Relaxed structures from a DFT study of the L12 Al3Sc(111) / 11.5 F atoms per nm² / L12 Al3Sc(111) junction

They can include metastable forms and reference structures, such as a clean host or a free molecule. Learned potentials proposed many of the starting structures, and made any amorphous part.

The stack (96 Al, 10 F and 32 Sc atoms), relaxed in r2SCAN under constraints:
138
Lattice="10.0101 0 0 -5.005 8.669 0 0 0 39" pbc="T T F"
Al 1.668 0 6.5
Sc 6.673 0 6.5
Al -0.834 1.445 6.5
Al 4.171 1.445 6.5
Sc 1.668 2.89 6.5
Al 6.673 2.89 6.5
Al -0.834 4.335 6.5
Al 4.171 4.335 6.5
Sc -3.337 5.779 6.5
Al 1.668 5.779 6.5
Al -0.834 7.224 6.5
Al 4.171 7.224 6.5
Sc 3.337 0 8.859
Al 8.342 0 8.859
Al 0.834 1.445 8.859
Al 5.839 1.445 8.859
Sc -1.668 2.89 8.859
Al 3.337 2.89 8.859
Al 0.834 4.335 8.859
Al 5.839 4.335 8.859
Al -1.668 5.779 8.859
Sc 3.337 5.779 8.859
Al -4.171 7.224 8.859
Al 0.834 7.224 8.859
Sc 0.007 0.002 11.247
Al 2.502 1.446 11.222
Al 7.514 1.454 11.232
Al -0.01 2.89 11.225
Al -2.496 4.324 11.231
Al 2.501 4.343 11.223
Sc -0.001 5.778 11.25
Al 5.007 5.784 11.213
Al -2.496 7.228 11.228
Al 2.506 7.218 11.227
Al 0.001 8.664 11.222
Sc 5.004 2.891 11.257
Sc 6.665 -0.001 13.533
Sc 1.658 2.898 13.536
Sc 6.67 5.783 13.531
Al 4.172 1.413 13.61
Al 9.157 1.451 13.635
Al -0.853 4.334 13.65
Al 4.172 4.371 13.6
Al 4.151 7.224 13.625
Al 1.654 0.005 13.653
Al 6.655 2.891 13.667
Al 1.639 5.787 13.66
Al -0.838 7.211 13.671
Al 3.417 2.896 15.74
Al 5.814 7.235 15.93
Al 3.367 8.622 15.888
Al 0.797 1.417 15.963
Al 5.846 1.365 15.976
Al 0.757 4.395 15.991
Al 5.901 4.417 15.96
Al -1.649 5.776 15.984
Al 0.774 7.212 16.009
Sc 3.298 0.054 16.195
Sc 8.315 2.837 16.227
Sc 3.322 5.726 16.179
Al 4.915 2.948 17.916
Al 1.958 2.972 17.868
F 8.252 2.2 18.243
F 3.192 6.004 18.247
F -2.006 8.497 18.39
Sc -3.813 7.569 18.717
F -2.449 6.122 19.066
F 0.262 0.652 19.187
F 1.102 6.535 19.302
F 2.922 8.531 19.277
Sc -0.771 7.191 19.54
Al 8.792 1.491 19.757
Al 2.813 6.796 19.771
F 4.734 6.673 19.901
F 4.961 0.277 20.009
F -0.319 3.023 20.043
Al 3.147 3.221 20.255
Al 6.079 3.288 20.292
Sc 4.765 0.473 22.067
Sc -0.234 3.301 22.101
Sc 4.752 6.167 22.078
Al -2.739 7.65 22.118
Al 7.299 1.81 22.185
Al -2.712 4.806 22.198
Al 2.209 4.813 22.208
Al 9.741 0.395 22.313
Al 2.225 1.815 22.297
Al -0.268 6.207 22.29
Al 2.264 7.638 22.32
Al 4.657 3.314 22.45
Al -3.568 6.195 24.532
Al -1.092 7.625 24.549
Al 6.423 0.407 24.591
Al 3.922 1.833 24.618
Al 8.934 1.847 24.579
Al 1.441 3.303 24.583
Sc 6.443 3.299 24.636
Al -1.075 4.742 24.584
Al 3.918 4.767 24.611
Al 3.923 7.627 24.578
Sc 1.422 0.41 24.66
Sc 1.42 6.181 24.662
Sc -1.924 6.193 26.948
Al 3.085 0.411 26.99
Sc 8.09 0.413 26.955
Al 0.579 1.867 26.975
Al 5.592 1.857 26.984
Sc 3.09 3.303 26.964
Al 8.092 3.305 26.985
Al 0.578 4.743 26.982
Al 5.589 4.755 26.975
Al 3.085 6.196 26.991
Al 0.574 7.645 26.98
Al 5.585 7.636 26.984
Sc 4.752 0.414 29.349
Al 9.757 0.414 29.349
Al 2.249 1.859 29.349
Al 7.255 1.859 29.349
Sc -0.253 3.304 29.349
Al 4.752 3.304 29.349
Al 2.249 4.749 29.349
Al 7.255 4.749 29.349
Al -0.253 6.194 29.349
Sc 4.752 6.194 29.349
Al -2.756 7.638 29.349
Al 2.249 7.638 29.349
Sc 1.415 0.414 31.708
Al 6.42 0.414 31.708
Al 3.918 1.859 31.708
Al 8.923 1.859 31.708
Al 1.415 3.304 31.708
Sc 6.42 3.304 31.708
Al -1.087 4.749 31.708
Al 3.918 4.749 31.708
Sc 1.415 6.194 31.708
Al 6.42 6.194 31.708
Al -1.087 7.638 31.708
Al 3.918 7.638 31.708

One of the parted halves (51 Al, 10 F and 18 Sc atoms), relaxed in r2SCAN with the first 24 atoms held:
79
Lattice="10.0101 0 0 -5.005 8.669 0 0 0 39" pbc="T T F"
Al 1.668 0 6.5
Sc 6.673 0 6.5
Al -0.834 1.445 6.5
Al 4.171 1.445 6.5
Sc 1.668 2.89 6.5
Al 6.673 2.89 6.5
Al -0.834 4.335 6.5
Al 4.171 4.335 6.5
Sc -3.337 5.779 6.5
Al 1.668 5.779 6.5
Al -0.834 7.224 6.5
Al 4.171 7.224 6.5
Sc 3.337 0 8.859
Al 8.342 0 8.859
Al 0.834 1.445 8.859
Al 5.839 1.445 8.859
Sc -1.668 2.89 8.859
Al 3.337 2.89 8.859
Al 0.834 4.335 8.859
Al 5.839 4.335 8.859
Al -1.668 5.779 8.859
Sc 3.337 5.779 8.859
Al -4.171 7.224 8.859
Al 0.834 7.224 8.859
Sc 10.008 0.002 11.245
Al 2.508 1.44 11.205
Al 7.504 1.446 11.233
Al -0.015 2.889 11.217
Al 2.505 4.345 11.214
Al 7.502 4.328 11.236
Sc 0 5.782 11.248
Al 5.012 5.776 11.228
Al -2.497 7.221 11.237
Al 2.495 7.235 11.216
Al -0.005 8.667 11.245
Sc 4.999 2.879 11.271
Sc 1.683 2.881 13.532
Al 1.703 0.005 13.559
Al 9.151 1.451 13.597
Al 6.685 2.863 13.64
Al -0.856 4.319 13.585
Al 4.176 4.319 13.621
Al 1.672 5.792 13.578
Sc 6.672 5.765 13.616
Al 4.146 7.231 13.579
Sc 1.655 8.658 13.642
Al 4.184 1.438 13.67
Al -0.83 7.204 13.659
Al 0.854 4.34 15.738
Al 0.782 1.449 15.847
Al -4.251 7.372 15.765
Al 5.773 4.145 15.933
Al 8.312 0.041 16.014
Al 3.358 2.911 16.024
Al -1.543 5.787 16.004
Sc 3.355 5.859 15.967
Sc -1.66 2.882 16.123
Sc -1.77 8.667 16.086
Al 5.793 1.4 16.166
Al 0.787 7.314 16.167
Al 6.34 5.887 17.751
Al 1.424 2.798 18.016
Al 0.751 5.308 18.065
F 8.26 2.791 18.233
F 2.885 0.085 18.318
Sc -4.382 8.668 18.327
Al 3.34 4.464 18.358
Al 2.737 7.287 18.378
Sc 6.373 3.077 18.769
Sc -0.187 8.347 18.878
Al -1.537 5.372 19.206
F 5.992 6.886 19.253
F 3.847 8.35 19.292
F 0.926 1.734 19.367
F 4.605 3.982 19.506
F 5.459 1.434 19.624
F 1.556 7.632 19.705
F -1.285 6.922 20.051
F -2.361 4.225 20.251

One of the parted halves (48 Al and 15 Sc atoms), relaxed in r2SCAN with the first 24 atoms held:
63
Lattice="10.0101 0 0 -5.005 8.669 0 0 0 39" pbc="T T F"
Sc 2.492 1.262 29.957
Al 7.497 1.262 29.957
Al -0.011 2.707 29.957
Al 4.994 2.707 29.957
Al 2.492 4.152 29.957
Sc 7.497 4.152 29.957
Al -0.011 5.596 29.957
Al 4.994 5.596 29.957
Al -2.513 7.041 29.957
Sc 2.492 7.041 29.957
Al -0.011 8.486 29.957
Al 4.994 8.486 29.957
Al 0.824 1.262 32.317
Sc 5.829 1.262 32.317
Al 3.326 2.707 32.317
Al 8.331 2.707 32.317
Sc 0.824 4.152 32.317
Al 5.829 4.152 32.317
Al -1.679 5.596 32.317
Al 3.326 5.596 32.317
Al 0.824 7.041 32.317
Sc 5.829 7.041 32.317
Al -1.679 8.486 32.317
Al 3.326 8.486 32.317
Al -0.562 1.612 20.792
Al 3.716 4.078 20.79
Al 0.987 3.863 20.933
Al 7.508 1.222 22.694
Al 5.001 2.683 22.732
Al 5.019 5.563 22.694
Al -2.475 7.043 22.726
Al -0.032 8.449 22.733
Al 5.011 8.466 22.728
Sc 2.449 1.331 22.777
Sc 7.54 4.111 22.803
Al -0.041 5.648 22.757
Sc 2.503 6.983 22.806
Al -0.037 2.687 23.123
Al 2.52 4.162 23.121
Al -1.674 8.479 25.147
Al 0.837 1.244 25.241
Sc 5.838 1.272 25.204
Al 3.336 2.687 25.24
Al 8.3 2.729 25.248
Al 5.804 4.156 25.158
Al -1.691 5.63 25.168
Al 3.324 5.633 25.247
Sc 5.818 7.038 25.2
Al 0.803 7.07 25.171
Al 3.336 8.51 25.156
Sc 0.811 4.177 25.327
Al 4.166 1.255 27.583
Sc 9.162 1.261 27.577
Al 1.666 2.694 27.605
Al 6.653 2.705 27.59
Al -0.862 4.157 27.606
Sc 4.163 4.156 27.577
Al 1.664 5.616 27.606
Al 6.664 5.59 27.569
Sc -0.846 7.044 27.563
Al 4.169 7.049 27.59
Al -3.342 8.48 27.582
Al 1.662 8.482 27.57

One of the parted halves (51 Al, 9 F and 18 Sc atoms), relaxed in r2SCAN with the first 24 atoms held:
78
Lattice="10.0101 0 0 -5.005 8.669 0 0 0 39" pbc="T T F"
Al 1.668 0 6.5
Sc 6.673 0 6.5
Al -0.834 1.445 6.5
Al 4.171 1.445 6.5
Sc 1.668 2.89 6.5
Al 6.673 2.89 6.5
Al -0.834 4.335 6.5
Al 4.171 4.335 6.5
Sc -3.337 5.779 6.5
Al 1.668 5.779 6.5
Al -0.834 7.224 6.5
Al 4.171 7.224 6.5
Sc 3.337 0 8.859
Al 8.342 0 8.859
Al 0.834 1.445 8.859
Al 5.839 1.445 8.859
Sc -1.668 2.89 8.859
Al 3.337 2.89 8.859
Al 0.834 4.335 8.859
Al 5.839 4.335 8.859
Al -1.668 5.779 8.859
Sc 3.337 5.779 8.859
Al -4.171 7.224 8.859
Al 0.834 7.224 8.859
Sc -0.007 0.011 11.24
Al 4.999 -0.001 11.244
Al 2.509 1.445 11.2
Al 7.504 1.446 11.234
Al -0.014 2.889 11.22
Al 2.508 4.345 11.217
Al 7.502 4.332 11.249
Sc 0.003 5.779 11.248
Al 5.017 5.776 11.228
Al -2.501 7.215 11.237
Al 2.49 7.238 11.209
Sc 5.002 2.876 11.276
Al 1.722 0.016 13.517
Sc 1.683 2.881 13.541
Al 4.125 7.217 13.537
Al 9.155 1.452 13.635
Al 6.706 2.859 13.646
Al -0.846 4.313 13.603
Al 4.163 4.315 13.599
Al 1.666 5.791 13.586
Al -0.822 7.212 13.62
Sc 1.662 8.661 13.646
Al 4.192 1.443 13.672
Sc 6.662 5.768 13.652
Al -4.332 7.513 15.666
Al 0.889 4.343 15.772
Al 0.784 1.487 15.885
Al 5.682 4 15.891
Al -1.413 5.785 15.904
Sc 3.399 5.836 15.934
Sc -1.764 8.622 16.032
Al 8.291 0.047 16.096
Al 3.287 2.871 16.078
Al 0.831 7.281 16.136
Al 5.774 1.354 16.196
Sc -1.678 2.911 16.215
Al 6.412 5.86 17.404
Al 1.272 2.787 18.119
Al 0.592 5.356 18.095
F 2.932 0.071 18.249
F 8.16 2.755 18.322
Sc -4.24 8.576 18.26
Al 3.202 4.442 18.362
Al 2.876 7.173 18.401
Sc 6.266 3.105 18.778
Sc -0.113 8.37 18.832
Al -1.754 5.637 19.193
F 0.918 1.629 19.434
F 4.223 7.832 19.397
F 4.514 4.004 19.486
F 1.724 7.823 19.611
F 5.424 1.471 19.657
F -1.387 7.11 20.111
F 7.445 4.411 20.16

One of the parted halves (48 Al, 1 F and 15 Sc atoms), relaxed in r2SCAN with the first 24 atoms held:
64
Lattice="10.0101 0 0 -5.005 8.669 0 0 0 39" pbc="T T F"
Sc 2.492 1.262 29.957
Al 7.497 1.262 29.957
Al -0.011 2.707 29.957
Al 4.994 2.707 29.957
Al 2.492 4.152 29.957
Sc 7.497 4.152 29.957
Al -0.011 5.596 29.957
Al 4.994 5.596 29.957
Al -2.513 7.041 29.957
Sc 2.492 7.041 29.957
Al -0.011 8.486 29.957
Al 4.994 8.486 29.957
Al 0.824 1.262 32.317
Sc 5.829 1.262 32.317
Al 3.326 2.707 32.317
Al 8.331 2.707 32.317
Sc 0.824 4.152 32.317
Al 5.829 4.152 32.317
Al -1.679 5.596 32.317
Al 3.326 5.596 32.317
Al 0.824 7.041 32.317
Sc 5.829 7.041 32.317
Al -1.679 8.486 32.317
Al 3.326 8.486 32.317
F -0.74 1.389 19.284
Al 3.806 4.096 20.789
Al -0.529 1.495 20.92
Al 1.096 4.033 21.009
Al 7.481 1.214 22.739
Al 5.016 2.668 22.74
Al 5.041 5.566 22.728
Al -0.039 8.466 22.741
Sc 2.439 1.339 22.764
Sc 7.533 4.113 22.819
Al -0.074 5.703 22.771
Al -2.473 7.046 22.751
Sc 2.5 6.969 22.787
Al 5.031 8.401 22.767
Al -0.034 2.726 23.088
Al 2.627 4.153 23.151
Al -1.672 8.477 25.15
Al 3.332 8.502 25.148
Al 0.829 1.24 25.221
Sc 5.839 1.27 25.219
Al 8.298 2.724 25.242
Al 5.796 4.153 25.161
Al -1.693 5.623 25.181
Sc 5.825 7.036 25.222
Al 0.798 7.07 25.167
Al 3.328 2.664 25.253
Sc 0.812 4.176 25.295
Al 3.323 5.646 25.255
Al 4.166 1.251 27.589
Sc 9.161 1.256 27.558
Al 1.662 2.696 27.599
Al 6.657 2.705 27.591
Al -0.855 4.154 27.602
Sc 4.16 4.154 27.577
Al 1.662 5.614 27.601
Al 6.665 5.587 27.576
Sc -0.846 7.041 27.566
Al 4.171 7.048 27.6
Al -3.34 8.485 27.582
Al 1.663 8.478 27.574

One of the parted halves (47 Al and 15 Sc atoms), relaxed in r2SCAN with the first 24 atoms held:
62
Lattice="10.0101 0 0 -5.005 8.669 0 0 0 39" pbc="T T F"
Al 1.668 0 6.5
Sc 6.673 0 6.5
Al -0.834 1.445 6.5
Al 4.171 1.445 6.5
Sc 1.668 2.89 6.5
Al 6.673 2.89 6.5
Al -0.834 4.335 6.5
Al 4.171 4.335 6.5
Sc -3.337 5.779 6.5
Al 1.668 5.779 6.5
Al -0.834 7.224 6.5
Al 4.171 7.224 6.5
Sc 3.337 0 8.859
Al 8.342 0 8.859
Al 0.834 1.445 8.859
Al 5.839 1.445 8.859
Sc -1.668 2.89 8.859
Al 3.337 2.89 8.859
Al 0.834 4.335 8.859
Al 5.839 4.335 8.859
Al -1.668 5.779 8.859
Sc 3.337 5.779 8.859
Al -4.171 7.224 8.859
Al 0.834 7.224 8.859
Al 5.009 0.005 11.228
Al 2.508 1.435 11.237
Al 7.509 1.449 11.233
Al -0.006 2.888 11.23
Al -2.5 4.328 11.23
Al 2.507 4.325 11.213
Sc -0.002 5.775 11.233
Al 4.994 5.78 11.237
Al -2.514 7.221 11.212
Al 2.505 7.228 11.228
Sc 0.004 0.003 11.25
Sc 5.005 2.894 11.25
Al 1.718 5.761 13.54
Al -0.875 7.258 13.541
Sc 6.686 0.019 13.591
Al -0.813 1.446 13.633
Al 4.171 1.479 13.645
Sc 1.665 2.894 13.564
Al 6.666 2.909 13.63
Al -0.819 4.361 13.65
Sc -3.33 5.777 13.562
Al 4.201 7.241 13.645
Al 1.658 0.003 13.659
Al 4.18 4.327 13.661
Al 0.725 7.04 15.637
Al 8.499 0.009 16.039
Al 5.765 1.588 16.037
Sc 8.326 2.87 15.978
Sc 3.25 5.824 16.014
Sc -1.589 8.621 16.011
Al 0.864 1.403 16.077
Al 3.332 2.895 16.07
Al 0.837 4.247 16.079
Al 5.785 4.341 16.075
Al -1.746 5.741 16.083
Al -4.169 7.227 16.061
Al 1.492 8.371 17.735
Al 0.147 6.025 17.991

One of the parted halves (52 Al, 10 F and 18 Sc atoms), relaxed in r2SCAN with the first 24 atoms held:
80
Lattice="10.0101 0 0 -5.005 8.669 0 0 0 39" pbc="T T F"
Sc 2.492 1.262 29.957
Al 7.497 1.262 29.957
Al -0.011 2.707 29.957
Al 4.994 2.707 29.957
Al 2.492 4.152 29.957
Sc 7.497 4.152 29.957
Al -0.011 5.596 29.957
Al 4.994 5.596 29.957
Al -2.513 7.041 29.957
Sc 2.492 7.041 29.957
Al -0.011 8.486 29.957
Al 4.994 8.486 29.957
Al 0.824 1.262 32.317
Sc 5.829 1.262 32.317
Al 3.326 2.707 32.317
Al 8.331 2.707 32.317
Sc 0.824 4.152 32.317
Al 5.829 4.152 32.317
Al -1.679 5.596 32.317
Al 3.326 5.596 32.317
Al 0.824 7.041 32.317
Sc 5.829 7.041 32.317
Al -1.679 8.486 32.317
Al 3.326 8.486 32.317
F -0.785 5.145 17.179
F -2.918 6.646 17.697
F 6.907 3.804 17.961
Al -2.045 5.185 18.247
F 0.606 0.757 18.449
F 8.089 1.392 19.201
Sc -3.24 8.011 19.21
F -1.211 8.037 19.343
F 5.6 1.11 19.394
F 1.104 7.012 19.377
F 2.638 4.542 19.49
Sc 6.754 2.792 19.797
Sc -0.236 1.387 20.252
Al 0.253 8.323 20.274
F 1.971 1.059 20.462
Al 1.549 5.601 20.476
Al -0.881 4.32 20.622
Al 4.137 4.307 20.639
Al 6.603 5.539 20.726
Al 4.368 7.113 20.693
Sc 2.441 1.261 22.555
Al 5.012 2.687 22.701
Al 7.486 1.259 22.751
Al -0.007 2.739 22.843
Al -0.051 5.631 22.807
Al -2.533 7.033 22.821
Sc 2.503 7.018 22.838
Al -0.048 8.47 22.809
Al 2.491 4.14 22.877
Al 4.969 8.52 22.899
Sc 7.49 4.107 22.976
Al 5.023 5.592 22.968
Al 3.326 2.693 25.146
Al 0.846 1.271 25.191
Sc 5.829 1.253 25.203
Al 8.345 2.662 25.206
Al 5.816 4.13 25.244
Sc 0.808 4.165 25.232
Al -1.681 5.613 25.226
Al 3.317 5.592 25.22
Al 0.827 7.046 25.197
Al -1.704 8.514 25.167
Al 3.329 8.496 25.196
Sc 5.825 7.036 25.278
Al 4.155 1.263 27.577
Sc 9.167 1.261 27.568
Al 1.661 2.7 27.577
Al 6.657 2.697 27.592
Sc 4.155 4.15 27.562
Al -0.843 4.151 27.597
Al 1.657 5.597 27.595
Al 6.666 5.595 27.605
Al 4.151 7.047 27.6
Sc -0.843 7.051 27.554
Al -3.342 8.5 27.59
Al 1.655 8.486 27.589

One of the parted halves (45 Al, 1 F and 15 Sc atoms), relaxed in r2SCAN with the first 24 atoms held:
61
Lattice="10.0101 0 0 -5.005 8.669 0 0 0 39" pbc="T T F"
Al 1.668 0 6.5
Sc 6.673 0 6.5
Al -0.834 1.445 6.5
Al 4.171 1.445 6.5
Sc 1.668 2.89 6.5
Al 6.673 2.89 6.5
Al -0.834 4.335 6.5
Al 4.171 4.335 6.5
Sc -3.337 5.779 6.5
Al 1.668 5.779 6.5
Al -0.834 7.224 6.5
Al 4.171 7.224 6.5
Sc 3.337 0 8.859
Al 8.342 0 8.859
Al 0.834 1.445 8.859
Al 5.839 1.445 8.859
Sc -1.668 2.89 8.859
Al 3.337 2.89 8.859
Al 0.834 4.335 8.859
Al 5.839 4.335 8.859
Al -1.668 5.779 8.859
Sc 3.337 5.779 8.859
Al -4.171 7.224 8.859
Al 0.834 7.224 8.859
Al 5.003 -0.001 11.235
Al 2.511 1.435 11.227
Al 7.503 1.448 11.226
Al -0.002 2.89 11.209
Sc 5 2.888 11.249
Al -2.505 4.338 11.232
Al 2.507 4.344 11.214
Sc -0.001 5.784 11.234
Al 5.008 5.78 11.228
Al -2.498 7.231 11.245
Al 2.505 7.222 11.229
Sc 0.009 0.001 11.255
Sc 1.674 2.904 13.521
Sc 6.685 0.002 13.581
Al -0.827 1.443 13.604
Al 6.63 2.886 13.626
Al -0.826 4.335 13.576
Al 4.179 4.315 13.624
Sc -3.34 5.789 13.609
Al 1.614 5.78 13.624
Al -0.825 7.229 13.642
Al 4.156 7.225 13.594
Al 1.627 0.008 13.697
Al 4.165 1.449 13.666
Sc 8.318 2.882 15.895
Al -1.504 5.661 15.903
Sc 3.312 5.77 15.898
Al 0.769 1.54 15.961
Al 5.815 1.463 16.098
Al 3.343 2.881 16.074
Al 0.844 4.331 16.074
Al 5.799 4.315 16.058
Al 0.818 7.205 16.076
Al 5.71 7.21 16.111
Sc -1.731 8.631 16.062
Al 3.375 8.661 16.072
F -3.065 7.637 17.371

One of the parted halves (54 Al, 9 F and 18 Sc atoms), relaxed in r2SCAN with the first 24 atoms held:
81
Lattice="10.0101 0 0 -5.005 8.669 0 0 0 39" pbc="T T F"
Sc 2.492 1.262 29.957
Al 7.497 1.262 29.957
Al -0.011 2.707 29.957
Al 4.994 2.707 29.957
Al 2.492 4.152 29.957
Sc 7.497 4.152 29.957
Al -0.011 5.596 29.957
Al 4.994 5.596 29.957
Al -2.513 7.041 29.957
Sc 2.492 7.041 29.957
Al -0.011 8.486 29.957
Al 4.994 8.486 29.957
Al 0.824 1.262 32.317
Sc 5.829 1.262 32.317
Al 3.326 2.707 32.317
Al 8.331 2.707 32.317
Sc 0.824 4.152 32.317
Al 5.829 4.152 32.317
Al -1.679 5.596 32.317
Al 3.326 5.596 32.317
Al 0.824 7.041 32.317
Sc 5.829 7.041 32.317
Al -1.679 8.486 32.317
Al 3.326 8.486 32.317
F 5.809 7.132 17.594
F 4.391 4.258 17.658
F 2.86 1.317 17.795
Al 4.932 5.743 18.436
F 0.229 1.077 18.755
F 6.609 5.171 18.798
Sc -3.219 8.548 18.794
F 5.997 2.794 18.978
Sc 4.029 2.419 19.072
F 4.916 0.516 19.321
Al 2.887 7.126 19.308
F -1.926 7.09 19.415
F 2.542 1.234 20.274
Al 6.261 0.093 20.44
Al 1.103 5.679 20.398
Al -2.688 5.77 20.413
Sc 9.106 1.018 20.459
Al 6.933 2.752 20.509
Al -0.711 3.904 20.602
Al 3.627 4.788 20.726
Al 5.026 7.083 20.911
Sc 2.464 1.269 22.493
Al 4.999 2.72 22.571
Sc 2.535 7.021 22.639
Al -0.06 5.603 22.835
Al -0.059 8.465 22.808
Al 7.441 1.253 22.882
Al -0.048 2.682 22.86
Al 2.382 4.118 22.909
Sc 7.49 4.176 22.935
Al -2.517 7.071 22.88
Al 4.964 5.474 23.007
Al 4.971 8.605 23.009
Al 3.319 2.701 25.132
Al 0.823 7.057 25.141
Al 0.858 1.27 25.226
Sc 5.823 1.285 25.215
Al 8.335 2.677 25.215
Al 5.825 4.133 25.247
Al -1.678 5.629 25.216
Al 3.287 5.606 25.198
Al -1.687 8.527 25.169
Al 3.301 8.479 25.204
Sc 0.793 4.148 25.258
Sc 5.827 7.036 25.268
Al 4.151 1.26 27.577
Sc 9.166 1.262 27.575
Al 1.667 2.698 27.589
Al 6.654 2.699 27.602
Sc 4.15 4.147 27.56
Al -0.85 4.152 27.605
Al 1.658 5.6 27.589
Al 6.663 5.598 27.603
Sc -0.836 7.044 27.553
Al 4.152 7.043 27.592
Al -3.34 8.496 27.593
Al 1.655 8.486 27.581

One of the parted halves (45 Al and 15 Sc atoms), relaxed in r2SCAN with the first 24 atoms held:
60
Lattice="10.0101 0 0 -5.005 8.669 0 0 0 39" pbc="T T F"
Al 1.668 0 6.5
Sc 6.673 0 6.5
Al -0.834 1.445 6.5
Al 4.171 1.445 6.5
Sc 1.668 2.89 6.5
Al 6.673 2.89 6.5
Al -0.834 4.335 6.5
Al 4.171 4.335 6.5
Sc -3.337 5.779 6.5
Al 1.668 5.779 6.5
Al -0.834 7.224 6.5
Al 4.171 7.224 6.5
Sc 3.337 0 8.859
Al 8.342 0 8.859
Al 0.834 1.445 8.859
Al 5.839 1.445 8.859
Sc -1.668 2.89 8.859
Al 3.337 2.89 8.859
Al 0.834 4.335 8.859
Al 5.839 4.335 8.859
Al -1.668 5.779 8.859
Sc 3.337 5.779 8.859
Al -4.171 7.224 8.859
Al 0.834 7.224 8.859
Sc 0 0 11.242
Al 5 0 11.23
Al 2.505 1.441 11.23
Al 7.51 1.449 11.23
Al -0.005 2.89 11.23
Sc 5.005 2.89 11.242
Al -2.5 4.331 11.23
Al 2.505 4.338 11.23
Sc 0 5.779 11.242
Al 5 5.779 11.231
Al -2.5 7.228 11.23
Al 2.505 7.22 11.23
Al 1.643 0 13.629
Sc 6.675 0 13.571
Al -0.821 1.423 13.631
Al 4.184 1.466 13.631
Sc 1.67 2.89 13.571
Al 6.648 2.89 13.629
Al 4.184 4.313 13.631
Al -0.821 4.356 13.631
Sc -3.336 5.779 13.571
Al 1.643 5.779 13.629
Al -0.821 7.202 13.631
Al 4.184 7.246 13.631
Sc 3.334 0 15.919
Sc 8.339 2.89 15.92
Sc 3.334 5.779 15.92
Al 8.37 0 16.077
Al 0.816 1.419 16.075
Al 5.821 1.47 16.075
Al 3.365 2.89 16.077
Al 5.822 4.309 16.075
Al 0.817 4.36 16.074
Al -1.641 5.779 16.077
Al 0.816 7.199 16.074
Al 5.821 7.25 16.074

One of the parted halves (54 Al, 10 F and 18 Sc atoms), relaxed in r2SCAN with the first 24 atoms held:
82
Lattice="10.0101 0 0 -5.005 8.669 0 0 0 39" pbc="T T F"
Sc 2.492 1.262 29.957
Al 7.497 1.262 29.957
Al -0.011 2.707 29.957
Al 4.994 2.707 29.957
Al 2.492 4.152 29.957
Sc 7.497 4.152 29.957
Al -0.011 5.596 29.957
Al 4.994 5.596 29.957
Al -2.513 7.041 29.957
Sc 2.492 7.041 29.957
Al -0.011 8.486 29.957
Al 4.994 8.486 29.957
Al 0.824 1.262 32.317
Sc 5.829 1.262 32.317
Al 3.326 2.707 32.317
Al 8.331 2.707 32.317
Sc 0.824 4.152 32.317
Al 5.829 4.152 32.317
Al -1.679 5.596 32.317
Al 3.326 5.596 32.317
Al 0.824 7.041 32.317
Sc 5.829 7.041 32.317
Al -1.679 8.486 32.317
Al 3.326 8.486 32.317
F 1.62 4.506 16.693
F 4.58 5.109 17.22
F -3.722 7.578 17.667
F 2.842 2.1 17.982
Sc 2.866 4.152 17.97
Al 5.256 6.307 18.348
F 6.707 5.265 18.638
Sc 2.512 0.296 18.902
F 4.63 0.261 18.994
F 0.618 0.869 19.182
F -0.993 2.866 19.219
Al 2.811 7.151 19.335
F -1.94 7.111 19.643
Al 5.992 0.206 20.183
Sc 8.926 1.072 20.335
Al -2.854 5.743 20.395
Al 1.555 5.192 20.463
F 2.685 1.118 20.645
Al -0.729 3.995 20.56
Al 6.317 2.779 20.673
Al 4.114 4.379 20.793
Al 4.908 7.014 20.874
Sc 2.537 7.057 22.57
Sc 2.497 1.267 22.688
Al -0.029 2.673 22.798
Sc 7.534 4.168 22.849
Al -0.015 5.653 22.776
Al -0.016 8.47 22.765
Al 7.421 1.267 22.856
Al 4.955 2.756 22.947
Al 2.464 4.141 22.894
Al -2.511 7.047 22.896
Al 4.981 8.6 22.937
Al 5.013 5.559 23.056
Al 0.829 7.038 25.124
Al 0.842 1.267 25.217
Al 3.313 2.705 25.215
Al 8.34 2.668 25.174
Sc 0.804 4.136 25.226
Al -1.67 5.609 25.204
Al 3.298 5.603 25.184
Al -1.671 8.495 25.189
Al 3.305 8.469 25.176
Sc 5.819 1.26 25.252
Al 5.834 4.14 25.25
Sc 5.838 7.057 25.284
Al 4.152 1.26 27.592
Sc 9.161 1.261 27.559
Al 1.655 2.708 27.596
Al 6.66 2.701 27.6
Al -0.848 4.15 27.592
Sc 4.154 4.155 27.569
Al 1.654 5.6 27.582
Al 6.669 5.6 27.605
Sc -0.837 7.038 27.556
Al 4.15 7.045 27.59
Al -3.337 8.498 27.598
Al 1.657 8.478 27.585

One of the parted halves (45 Al, 2 F and 15 Sc atoms), relaxed in r2SCAN with the first 24 atoms held:
62
Lattice="10.0101 0 0 -5.005 8.669 0 0 0 39" pbc="T T F"
Al 1.668 0 6.5
Sc 6.673 0 6.5
Al -0.834 1.445 6.5
Al 4.171 1.445 6.5
Sc 1.668 2.89 6.5
Al 6.673 2.89 6.5
Al -0.834 4.335 6.5
Al 4.171 4.335 6.5
Sc -3.337 5.779 6.5
Al 1.668 5.779 6.5
Al -0.834 7.224 6.5
Al 4.171 7.224 6.5
Sc 3.337 0 8.859
Al 8.342 0 8.859
Al 0.834 1.445 8.859
Al 5.839 1.445 8.859
Sc -1.668 2.89 8.859
Al 3.337 2.89 8.859
Al 0.834 4.335 8.859
Al 5.839 4.335 8.859
Al -1.668 5.779 8.859
Sc 3.337 5.779 8.859
Al -4.171 7.224 8.859
Al 0.834 7.224 8.859
Sc 0.005 0.007 11.243
Al 5.006 -0.001 11.245
Al 2.511 1.433 11.226
Al 7.508 1.444 11.245
Al -0.009 2.888 11.216
Al 2.499 4.335 11.204
Al 7.514 4.322 11.226
Sc -0.008 5.778 11.242
Al 5.007 5.784 11.205
Al -2.498 7.231 11.216
Al 2.496 7.235 11.238
Sc 5.009 2.882 11.273
Sc 1.662 2.895 13.521
Sc -3.337 5.789 13.524
Al -0.824 1.456 13.63
Al 4.166 4.344 13.591
Al 1.65 5.771 13.573
Al -0.849 7.222 13.629
Al 4.188 7.236 13.576
Al 1.637 0.006 13.659
Sc 6.662 0.023 13.657
Al 4.159 1.465 13.679
Al 6.664 2.911 13.675
Al -0.824 4.364 13.659
Sc 3.329 5.789 15.876
Al 0.822 7.023 15.884
Al 3.517 8.576 15.886
Sc 3.361 0.004 16.035
Sc 8.324 2.871 16.034
Al 3.309 2.98 15.957
Al 5.774 4.398 15.957
Al 0.841 1.433 16.055
Al 0.831 4.312 16.082
Al -1.665 5.766 16.063
Al -4.15 7.216 16.084
Al 5.776 1.553 16.185
F 4.843 0.596 17.404
F 7.077 1.873 17.403
